Relaxed surfaces of TaGa2 (Cmcm)

Miller indices refer to the conventional cell with roughly a = 3.8 Å, b = 13.7 Å, c = 3.8 Å. A slab's termination, or an adsorbate's site, needn't be the most stable one. Unless it was free, the lattice is the bulk crystal's, which may come from another functional.

A (010) slab (8 Ga and 4 Ta atoms), relaxed in RPBE with the first 6 atoms held:
12
Lattice="3.7792 0 0 0 3.8649 0 0 0 26.5217" pbc="T T F"
Ga 0.945 0 6.333
Ga 2.834 1.932 6.301
Ta 0.945 1.932 8.43
Ga 2.834 0 8.72
Ga 0.945 0 10.635
Ta 2.834 1.932 10.924
Ga 2.834 0 13.11
Ga 0.945 1.932 13.097
Ta 0.945 0 15.373
Ga 2.834 1.932 15.578
Ta 2.834 0 17.553
Ga 0.945 1.932 17.811

A (010) slab with H added as an adsorbate (32 Ga, 1 H and 16 Ta atoms), relaxed in RPBE with the first 24 atoms held:
49
Lattice="0 7.7299 0 -7.5584 -3.8649 0 0 0 26.5217" pbc="T T F"
Ga -4.724 -1.932 6.301
Ga -6.614 0 6.333
Ga -2.834 0 6.333
Ga -4.724 1.932 6.301
Ga -0.945 1.932 6.301
Ga -6.614 3.865 6.333
Ga -2.834 3.865 6.333
Ga -0.945 5.797 6.301
Ta -6.614 -1.932 8.43
Ta -6.614 1.932 8.43
Ta -2.834 1.932 8.43
Ta -2.834 5.797 8.43
Ga -4.724 0 8.72
Ga -0.945 0 8.72
Ga -4.724 3.865 8.72
Ga -0.945 3.865 8.72
Ga -6.614 0 10.635
Ga -2.834 0 10.635
Ga -6.614 3.865 10.635
Ga -2.834 3.865 10.635
Ta -4.724 -1.932 10.924
Ta -4.724 1.932 10.924
Ta -0.945 1.932 10.924
Ta -0.945 5.797 10.924
Ga -6.613 -1.931 13.101
Ga -4.725 0 13.122
Ga -0.942 -0.001 13.111
Ga -6.613 1.93 13.101
Ga -2.837 1.93 13.101
Ga -4.725 3.864 13.125
Ga -0.949 3.864 13.111
Ga -2.837 5.799 13.101
Ta -6.641 3.863 15.345
Ta -2.81 3.863 15.345
Ta -6.592 -0.002 15.377
Ta -2.859 -0.002 15.377
Ga -4.725 -1.972 15.63
Ga -0.946 1.93 15.561
Ga -4.726 1.968 15.632
Ga -0.946 5.795 15.561
Ta -0.945 -0.002 17.516
Ta -0.945 3.862 17.516
Ta -4.723 -0.003 17.553
Ta -4.725 3.862 17.711
Ga -6.614 -1.942 17.808
Ga -6.614 1.937 17.811
Ga -2.834 1.938 17.81
Ga -2.835 5.787 17.809
H -4.725 3.841 19.522

A (010) slab with H added as an adsorbate (32 Ga, 1 H and 16 Ta atoms), relaxed in RPBE with the first 24 atoms held:
49
Lattice="0 7.7299 0 -7.5584 -3.8649 0 0 0 26.5217" pbc="T T F"
Ga -4.724 -1.932 6.301
Ga -6.614 0 6.333
Ga -2.834 0 6.333
Ga -4.724 1.932 6.301
Ga -0.945 1.932 6.301
Ga -6.614 3.865 6.333
Ga -2.834 3.865 6.333
Ga -0.945 5.797 6.301
Ta -6.614 -1.932 8.43
Ta -6.614 1.932 8.43
Ta -2.834 1.932 8.43
Ta -2.834 5.797 8.43
Ga -4.724 0 8.72
Ga -0.945 0 8.72
Ga -4.724 3.865 8.72
Ga -0.945 3.865 8.72
Ga -6.614 0 10.635
Ga -2.834 0 10.635
Ga -6.614 3.865 10.635
Ga -2.834 3.865 10.635
Ta -4.724 -1.932 10.924
Ta -4.724 1.932 10.924
Ta -0.945 1.932 10.924
Ta -0.945 5.797 10.924
Ga -6.614 -1.933 13.097
Ga -4.725 0 13.103
Ga -0.944 0 13.102
Ga -6.614 1.933 13.097
Ga -2.834 1.935 13.09
Ga -4.728 3.865 13.105
Ga -0.941 3.865 13.105
Ga -2.834 5.795 13.09
Ta -2.835 3.865 15.331
Ta -6.606 0 15.37
Ta -2.834 0 15.368
Ta -6.622 3.865 15.371
Ga -4.725 -1.931 15.57
Ga -4.725 1.931 15.57
Ga -0.944 1.931 15.569
Ga -0.944 5.799 15.569
Ta -4.653 0 17.605
Ta -1.017 0 17.604
Ta -4.738 3.865 17.552
Ta -0.931 3.865 17.552
Ga -2.835 2.019 17.75
Ga -2.835 5.711 17.75
Ga -6.614 -1.933 17.773
Ga -6.614 1.933 17.773
H -2.836 0 18.603

A (010) slab with H added as an adsorbate (32 Ga, 1 H and 16 Ta atoms), relaxed in RPBE with the first 24 atoms held:
49
Lattice="0 7.7299 0 -7.5584 -3.8649 0 0 0 26.5217" pbc="T T F"
Ga -6.614 -1.932 6.188
Ga -6.614 1.932 6.188
Ga -2.834 1.932 6.188
Ga -2.834 5.797 6.188
Ta -4.724 0 6.445
Ta -0.945 0 6.445
Ta -4.724 3.865 6.445
Ta -0.945 3.865 6.445
Ga -4.724 -1.932 8.421
Ga -4.724 1.932 8.421
Ga -0.945 1.932 8.421
Ga -0.945 5.797 8.421
Ta -6.614 0 8.627
Ta -2.834 0 8.627
Ta -6.614 3.865 8.627
Ta -2.834 3.865 8.627
Ga -6.614 -1.932 10.924
Ga -4.724 0 10.86
Ga -0.945 0 10.86
Ga -6.614 1.932 10.924
Ga -2.834 1.932 10.924
Ga -4.724 3.865 10.86
Ga -0.945 3.865 10.86
Ga -2.834 5.797 10.924
Ta -4.737 -1.928 13.068
Ta -4.737 1.928 13.068
Ta -0.94 1.937 13.068
Ta -0.94 5.792 13.068
Ga -2.842 0 13.324
Ga -2.835 3.865 13.325
Ga -6.619 0 13.409
Ga -6.618 3.865 13.405
Ga -4.772 0 15.286
Ga -0.992 0 15.26
Ga -4.688 3.865 15.264
Ga -0.909 3.865 15.287
Ta -2.84 1.93 15.482
Ta -2.84 5.799 15.482
Ta -6.622 -2.061 15.736
Ta -6.622 2.061 15.736
Ga -6.616 0 17.562
Ga -4.65 -1.955 17.667
Ga -1.034 1.907 17.664
Ga -4.65 1.955 17.667
Ga -1.034 5.823 17.664
Ga -2.866 0 17.773
Ga -2.813 3.865 17.764
Ga -6.62 3.865 17.982
H -6.612 3.865 19.562

A (010) slab (32 Ga and 16 Ta atoms), relaxed in RPBE with the first 24 atoms held:
48
Lattice="0 7.7299 0 -7.5584 -3.8649 0 0 0 26.5217" pbc="T T F"
Ga -4.724 -1.932 6.301
Ga -6.614 0 6.333
Ga -2.834 0 6.333
Ga -4.724 1.932 6.301
Ga -0.945 1.932 6.301
Ga -6.614 3.865 6.333
Ga -2.834 3.865 6.333
Ga -0.945 5.797 6.301
Ta -6.614 -1.932 8.43
Ta -6.614 1.932 8.43
Ta -2.834 1.932 8.43
Ta -2.834 5.797 8.43
Ga -4.724 0 8.72
Ga -0.945 0 8.72
Ga -4.724 3.865 8.72
Ga -0.945 3.865 8.72
Ga -6.614 0 10.635
Ga -2.834 0 10.635
Ga -6.614 3.865 10.635
Ga -2.834 3.865 10.635
Ta -4.724 -1.932 10.924
Ta -4.724 1.932 10.924
Ta -0.945 1.932 10.924
Ta -0.945 5.797 10.924
Ga -6.614 -1.932 13.098
Ga -4.725 0.001 13.104
Ga -0.946 0.001 13.103
Ga -6.614 1.934 13.096
Ga -2.835 1.934 13.097
Ga -4.725 3.866 13.104
Ga -0.945 3.866 13.103
Ga -2.835 5.798 13.097
Ta -6.616 0.002 15.37
Ta -2.835 0.002 15.371
Ta -6.615 3.866 15.37
Ta -2.836 3.867 15.371
Ga -4.726 -1.931 15.572
Ga -4.726 1.934 15.571
Ga -0.946 1.934 15.573
Ga -0.946 5.799 15.572
Ta -4.728 0.003 17.545
Ta -0.949 0.001 17.547
Ta -4.728 3.866 17.545
Ta -0.949 3.868 17.546
Ga -6.618 -1.93 17.796
Ga -6.618 1.935 17.799
Ga -2.838 1.935 17.799
Ga -2.839 5.8 17.799
